Computed properties of Ga2AlAsSe2S (Cm)

Ga2AlAsSe2S was derived from Ga2AlAsSe3 (Cm; itself a constructed crystal) by replacing 33.3% of the Se by S in an ordered pattern.

HSE06: hybrid DFT (our DFT code), gave the structure
r2SCAN: meta-GGA DFT (our DFT code), relaxed for itself
LDA+SOC: plane-wave DFT (GPAW), at the HSE06 geometry

Computing times, on virtual CPUs of a shared AMD EPYC server
Method | k-points | One run
HSE06 (our DFT code) | 4×4×3 | 1.7 min on 1 CPU
r2SCAN (our DFT code) | 7×7×4 | 1.8 min on 1 CPU
LDA+SOC (GPAW) | 7×7×4 | not given
TASK (GPAW) | 7×7×4 | not given
MS2 (GPAW) | 7×7×4 | not given
PBE0-1/3 (our DFT code) | 4×4×3 | 2.3 min on 1 CPU
One run is the wall time to compute the 7-atom cell from scratch, at fixed geometry with those k-points, plus any analysis of its bands, orbitals and charges, which differs between methods. Semilocal runs correct the energies, forces and stresses of HSE06 (our DFT code) and PBE0-1/3 (our DFT code) for a coarse k-mesh, and a single run's time leaves them out.

The formation energy's elemental references include the S8 molecule. The HSE06 k-mesh is coarse, which can put its gap about 0.05 eV off.

The crystal is monoclinic (Cm). Its primitive cell in fractional coordinates:
a, b, c = 6.771, 6.771, 6.82 Å; α, β, γ = 97.91°, 97.91°, 33.34°
Al 0.7717 0.7717 0.2255
Ga 0.9971 0.9971 0.0006
Ga 0.5058 0.5058 0.4887
As 0.5783 0.5783 0.1781
S 0.8243 0.8243 0.9361
Se 0.3164 0.3164 0.4436
Se 0.0735 0.0735 0.6861

Al has 1 As at 2.48, 1 S at 2.18 and 2 Se at 2.46 Å.

At 0 K, HSE06 finds no imaginary vibration at the zone centre. Its HSE06 energy of mixing from Ga2AlAsSe3 and Ga2AlAsS3 in the Cm structure is −9 meV/atom.

Property | HSE06 | r2SCAN | LDA+SOC
Band gap (eV) | 1.82 | 1.36 | 0.65
Formation energy (eV/atom) | −0.748 | −0.763 | n/a
Volume per atom (Å³) | 24.30 | 24.05 | n/a
Harmonic-mean electron mass (m_e) | n/a | 0.148 | 0.105
Harmonic-mean hole mass (m_e) | n/a | 0.63 | 0.59

In HSE06 the gap is indirect. PBE0-1/3 typically makes a semiconductor's gap 1.1 eV too wide. The hybrid PBE0-1/3 in our DFT code disagrees on the band gap, giving 3.12 eV.